Relaxed surfaces of Ge3Fe5Ga2Mn4 (Cmmm)

Miller indices refer to the conventional cell with roughly a = 3.7 Å, b = 26.4 Å, c = 3.7 Å. A slab's termination, or an adsorbate's site, needn't be the most stable one. Unless it was free, the lattice is the bulk crystal's, which may come from another functional.

A (010) slab (10 Fe, 4 Ga, 6 Ge and 8 Mn atoms, net moment 0.6 μB), relaxed in RPBE with the first 20 atoms held:
28
Lattice="3.7465 0 0 0 3.7467 0 0 0 39.0234" pbc="T T F"
Ge 0 0 11.323
Mn 1.873 1.873 11.251
Fe 1.873 0 13.107
Fe 0 1.873 13.109
Ge 0 0 14.888
Fe 1.873 1.873 14.888
Fe 1.873 0 16.67
Fe 0 1.873 16.667
Ge 0 0 18.454
Mn 1.873 1.873 18.526
Mn 1.873 0 20.497
Ga 0 1.873 20.586
Ga 0 0 22.548
Mn 1.873 1.873 22.637
Mn 1.873 0 24.608
Ge 0 1.873 24.68
Fe 0 0 26.467
Fe 1.873 1.873 26.464
Fe 1.873 0 28.246
Ge 0 1.873 28.246
Ga 0 0 7.023
Mn 1.873 1.873 7.14
Ga 0 1.873 9.146
Mn 1.873 0 9.198
Fe 0 0 30.025
Fe 1.873 1.873 30.026
Mn 1.873 0 31.869
Ge 0 1.873 31.867

A (010) slab with N added as an adsorbate (20 Fe, 8 Ga, 12 Ge, 16 Mn and 1 N atoms, net moment 0.5 μB), relaxed in RPBE with the first 48 atoms held:
57
Lattice="3.7465 3.7467 0 -3.7465 3.7467 0 0 0 39.0234" pbc="T T F"
Ge 0 1.873 5.907
Mn -1.873 3.747 5.904
Mn 1.873 3.747 5.904
Ge 0 5.62 5.907
Fe 0 0 7.748
Fe -1.873 1.873 7.748
Fe 1.873 1.873 7.748
Fe 0 3.747 7.748
Ge 0 1.873 9.528
Fe -1.873 3.747 9.528
Fe 1.873 3.747 9.528
Ge 0 5.62 9.528
Fe 0 0 11.307
Fe -1.873 1.873 11.309
Fe 1.873 1.873 11.309
Fe 0 3.747 11.307
Ge 0 1.873 13.093
Ge 0 5.62 13.093
Mn -1.873 3.747 13.165
Mn 1.873 3.747 13.165
Mn -1.873 1.873 15.137
Mn 1.873 1.873 15.137
Ga 0 0 15.226
Ga 0 3.747 15.226
Ga 0 1.873 17.187
Ga 0 5.62 17.187
Mn -1.873 3.747 17.276
Mn 1.873 3.747 17.276
Mn -1.873 1.873 19.247
Mn 1.873 1.873 19.247
Ge 0 0 19.32
Ge 0 3.747 19.32
Fe 0 1.873 21.106
Fe -1.873 3.747 21.103
Fe 1.873 3.747 21.103
Fe 0 5.62 21.106
Ge 0 0 22.885
Fe -1.873 1.873 22.885
Fe 1.873 1.873 22.885
Ge 0 3.747 22.885
Fe 0 1.873 24.664
Fe -1.873 3.747 24.667
Fe 1.873 3.747 24.667
Fe 0 5.62 24.664
Ge 0 0 26.451
Mn -1.873 1.873 26.523
Mn 1.873 1.873 26.523
Ge 0 3.747 26.451
Mn 1.873 3.747 28.463
Ga 0 1.873 28.597
Mn -1.873 3.747 28.633
Ga 0 5.62 28.597
Mn 1.873 1.994 30.509
Mn 1.873 5.499 30.509
N -1.873 3.747 30.612
Ga 0.093 3.747 31.082
Ga 3.654 3.747 31.082

A (010) slab with O added as an adsorbate (20 Fe, 8 Ga, 12 Ge, 16 Mn and 1 O atoms, net moment 0.6 μB), relaxed in RPBE with the first 48 atoms held:
57
Lattice="3.7465 3.7467 0 -3.7465 3.7467 0 0 0 39.0234" pbc="T T F"
Ge 0 1.873 5.907
Mn -1.873 3.747 5.904
Mn 1.873 3.747 5.904
Ge 0 5.62 5.907
Fe 0 0 7.748
Fe -1.873 1.873 7.748
Fe 1.873 1.873 7.748
Fe 0 3.747 7.748
Ge 0 1.873 9.528
Fe -1.873 3.747 9.528
Fe 1.873 3.747 9.528
Ge 0 5.62 9.528
Fe 0 0 11.307
Fe -1.873 1.873 11.309
Fe 1.873 1.873 11.309
Fe 0 3.747 11.307
Ge 0 1.873 13.093
Ge 0 5.62 13.093
Mn -1.873 3.747 13.165
Mn 1.873 3.747 13.165
Mn -1.873 1.873 15.137
Mn 1.873 1.873 15.137
Ga 0 0 15.226
Ga 0 3.747 15.226
Ga 0 1.873 17.187
Ga 0 5.62 17.187
Mn -1.873 3.747 17.276
Mn 1.873 3.747 17.276
Mn -1.873 1.873 19.247
Mn 1.873 1.873 19.247
Ge 0 0 19.32
Ge 0 3.747 19.32
Fe 0 1.873 21.106
Fe -1.873 3.747 21.103
Fe 1.873 3.747 21.103
Fe 0 5.62 21.106
Ge 0 0 22.885
Fe -1.873 1.873 22.885
Fe 1.873 1.873 22.885
Ge 0 3.747 22.885
Fe 0 1.873 24.664
Fe -1.873 3.747 24.667
Fe 1.873 3.747 24.667
Fe 0 5.62 24.664
Ge 0 0 26.451
Mn -1.873 1.873 26.523
Mn 1.873 1.873 26.523
Ge 0 3.747 26.451
Ga 0 1.873 28.594
Ga 0 5.62 28.55
Mn -1.873 3.747 28.664
Mn 1.873 3.747 28.664
Mn -1.832 5.62 30.69
Mn 1.832 5.62 30.69
Ga 0 0.128 30.864
Ga 0 3.619 30.863
O 0 5.621 31.596

A (010) slab with O added as an adsorbate (20 Fe, 8 Ga, 12 Ge, 16 Mn and 1 O atoms, net moment 1.1 μB), relaxed in RPBE with the first 48 atoms held:
57
Lattice="3.7465 3.7467 0 -3.7465 3.7467 0 0 0 39.0234" pbc="T T F"
Ge 0 1.873 5.907
Mn -1.873 3.747 5.904
Mn 1.873 3.747 5.904
Ge 0 5.62 5.907
Fe 0 0 7.748
Fe -1.873 1.873 7.748
Fe 1.873 1.873 7.748
Fe 0 3.747 7.748
Ge 0 1.873 9.528
Fe -1.873 3.747 9.528
Fe 1.873 3.747 9.528
Ge 0 5.62 9.528
Fe 0 0 11.307
Fe -1.873 1.873 11.309
Fe 1.873 1.873 11.309
Fe 0 3.747 11.307
Ge 0 1.873 13.093
Ge 0 5.62 13.093
Mn -1.873 3.747 13.165
Mn 1.873 3.747 13.165
Mn -1.873 1.873 15.137
Mn 1.873 1.873 15.137
Ga 0 0 15.226
Ga 0 3.747 15.226
Ga 0 1.873 17.187
Ga 0 5.62 17.187
Mn -1.873 3.747 17.276
Mn 1.873 3.747 17.276
Mn -1.873 1.873 19.247
Mn 1.873 1.873 19.247
Ge 0 0 19.32
Ge 0 3.747 19.32
Fe 0 1.873 21.106
Fe -1.873 3.747 21.103
Fe 1.873 3.747 21.103
Fe 0 5.62 21.106
Ge 0 0 22.885
Fe -1.873 1.873 22.885
Fe 1.873 1.873 22.885
Ge 0 3.747 22.885
Fe 0 1.873 24.664
Fe -1.873 3.747 24.667
Fe 1.873 3.747 24.667
Fe 0 5.62 24.664
Ge 0 0 26.451
Mn -1.873 1.873 26.523
Mn 1.873 1.873 26.523
Ge 0 3.747 26.451
Mn -1.874 3.747 28.385
Mn 1.874 3.747 28.594
Ga 0 1.874 28.671
Ga 0 5.62 28.671
Mn -1.872 1.969 30.589
Mn -1.872 5.525 30.589
Ga 0.21 3.747 30.979
Ga 3.541 3.747 30.975
O -1.867 3.747 31.533

A (010) slab (20 Fe, 8 Ga, 12 Ge and 16 Mn atoms, net moment 1.3 μB), relaxed in RPBE with the first 48 atoms held:
56
Lattice="3.7465 3.7467 0 -3.7465 3.7467 0 0 0 39.0234" pbc="T T F"
Ge 0 1.873 5.907
Mn -1.873 3.747 5.904
Mn 1.873 3.747 5.904
Ge 0 5.62 5.907
Fe 0 0 7.748
Fe -1.873 1.873 7.748
Fe 1.873 1.873 7.748
Fe 0 3.747 7.748
Ge 0 1.873 9.528
Fe -1.873 3.747 9.528
Fe 1.873 3.747 9.528
Ge 0 5.62 9.528
Fe 0 0 11.307
Fe -1.873 1.873 11.309
Fe 1.873 1.873 11.309
Fe 0 3.747 11.307
Ge 0 1.873 13.093
Ge 0 5.62 13.093
Mn -1.873 3.747 13.165
Mn 1.873 3.747 13.165
Mn -1.873 1.873 15.137
Mn 1.873 1.873 15.137
Ga 0 0 15.226
Ga 0 3.747 15.226
Ga 0 1.873 17.187
Ga 0 5.62 17.187
Mn -1.873 3.747 17.276
Mn 1.873 3.747 17.276
Mn -1.873 1.873 19.247
Mn 1.873 1.873 19.247
Ge 0 0 19.32
Ge 0 3.747 19.32
Fe 0 1.873 21.106
Fe -1.873 3.747 21.103
Fe 1.873 3.747 21.103
Fe 0 5.62 21.106
Ge 0 0 22.885
Fe -1.873 1.873 22.885
Fe 1.873 1.873 22.885
Ge 0 3.747 22.885
Fe 0 1.873 24.664
Fe -1.873 3.747 24.667
Fe 1.873 3.747 24.667
Fe 0 5.62 24.664
Ge 0 0 26.451
Mn -1.873 1.873 26.523
Mn 1.873 1.873 26.523
Ge 0 3.747 26.451
Ga 0 1.873 28.622
Mn -1.873 3.747 28.573
Mn 1.873 3.747 28.571
Ga 0 5.62 28.622
Mn -1.873 1.873 30.624
Mn 1.873 1.874 30.624
Ga -3.743 3.747 30.75
Ga -0.003 3.747 30.749
